Relaxed structures: In0.375Ga0.625As/In0.6875Al0.3125As0.0625P0.9375 on In0.375Ga0.625As(001)

Each layer is strained to the substrate's lattice, and an alloy is one quasirandom cell.

Bulk In0.6875Al0.3125As0.0625P0.9375, strained in its (001) plane (5 Al, 1 As, 11 In and 15 P atoms), relaxed in r2SCAN+rVV10:
32
Lattice="8.2222 0 0 0 8.2222 0 0 0 11.4026" pbc="T T T"
In 0.017 0.019 0.622
In 4.095 0.014 0.612
Al 0.017 4.096 0.633
In 4.095 4.096 0.617
P 1.949 4.112 2.033
P 6.273 4.123 2.003
P 2.061 8.221 2.099
P 6.162 8.212 2.068
In 2.059 2.064 3.526
In 6.168 2.064 3.517
In 2.021 6.162 3.573
In 6.202 6.163 3.564
P 4.106 2.066 4.991
P 4.113 6.157 5.02
As 0.01 1.953 5.107
P 8.221 6.27 5.135
In 4.091 0.015 6.501
In 0.019 4.136 6.528
In 4.089 4.096 6.494
Al 0.015 8.196 6.544
P 6.268 0.095 7.887
P 6.158 4.012 7.944
P 2.062 4.115 8.032
P 1.95 8.215 7.973
Al 2.023 2.057 9.268
Al 6.2 2.054 9.265
Al 2.026 6.162 9.278
In 6.197 6.168 9.277
P 4.112 2.044 10.482
P 0.001 2.157 10.598
P 4.009 6.175 10.566
P 0.103 6.066 10.684

A superlattice of the two layers (6 Al, 26 As, 15 Ga, 27 In and 22 P atoms), relaxed in r2SCAN:
96
Lattice="8.2222 0 0 0 8.2222 0 0 0 34.5604" pbc="T T T"
Ga 4.116 4.155 0.701
Ga 8.218 4.2 0.75
Ga 4.116 8.167 0.681
In 8.217 8.136 0.797
As 2.071 4.213 2.087
As 6.152 4.216 2.097
As 2.193 8.114 2.194
As 6.028 8.113 2.205
In 2.103 2.089 3.601
In 6.12 2.09 3.606
Ga 2.109 6.123 3.618
Ga 6.113 6.124 3.625
As 0.002 6.162 4.929
As 0.002 2.046 5.101
As 4.109 6.057 5.08
As 4.11 2.162 5.235
In 0.001 4.149 6.604
Ga 4.11 4.146 6.626
In 0.001 8.172 6.608
In 4.111 8.186 6.62
As 2.159 4.131 8.096
As 6.064 4.131 8.095
As 2.055 8.219 8.207
As 6.168 8.219 8.205
Ga 2.094 2.095 9.514
Ga 6.129 2.095 9.514
Ga 2.095 6.144 9.507
Ga 6.128 6.143 9.507
As 0 2.171 10.832
As 0 6.068 10.786
As 4.111 6.177 10.922
As 4.111 2.052 10.968
Ga 4.111 4.145 12.305
Ga 0.001 4.15 12.273
In 0.001 8.205 12.268
Ga 4.111 8.192 12.353
As 2.046 4.194 13.656
As 6.176 4.194 13.652
As 2.12 8.139 13.783
As 6.103 8.14 13.78
In 2.049 2.099 15.215
In 6.174 2.1 15.211
Ga 2.047 6.121 15.173
Ga 6.175 6.121 15.166
As 4.115 6.118 16.516
As 8.219 6.055 16.586
As 4.113 2.085 16.758
As 8.221 2.17 16.805
Al 8.218 4.167 18.2
In 4.117 8.143 18.157
In 8.218 8.167 18.151
In 4.115 4.183 18.255
P 1.932 4.174 19.592
P 6.29 4.165 19.609
P 2.057 8.172 19.615
P 6.167 8.182 19.635
In 2.054 2.057 21.009
In 6.173 2.058 21.054
In 2.012 6.179 21.166
In 6.209 6.179 21.173
P 4.092 2.068 22.504
As 0.026 1.947 22.627
P 4.108 6.16 22.594
P 0.002 6.273 22.721
In 4.085 0.032 24.037
In 4.083 4.083 24.036
In 0.023 4.119 24.068
Al 0.019 8.208 24.089
P 6.268 0.101 25.41
P 6.158 4.008 25.481
P 1.947 8.219 25.504
P 2.06 4.111 25.576
Al 2.02 2.048 26.793
Al 6.203 2.046 26.788
Al 2.022 6.17 26.806
In 6.204 6.176 26.801
P 4.111 2.017 27.977
P 0.002 2.145 28.116
P 4.008 6.198 28.079
P 0.106 6.074 28.221
Al 0.021 4.08 29.541
In 4.091 4.083 29.464
In 0.021 0.029 29.57
In 4.089 0.023 29.551
P 1.983 4.072 30.899
P 6.239 4.095 30.852
P 6.158 0.005 31.01
P 2.064 0.021 31.06
In 6.127 2.097 32.44
In 2.057 6.112 32.422
In 6.166 6.114 32.407
In 2.098 2.097 32.493
P 4.116 6.141 33.918
P 8.218 6.069 33.887
P 4.126 2.07 34.028
As 8.209 2.149 33.998
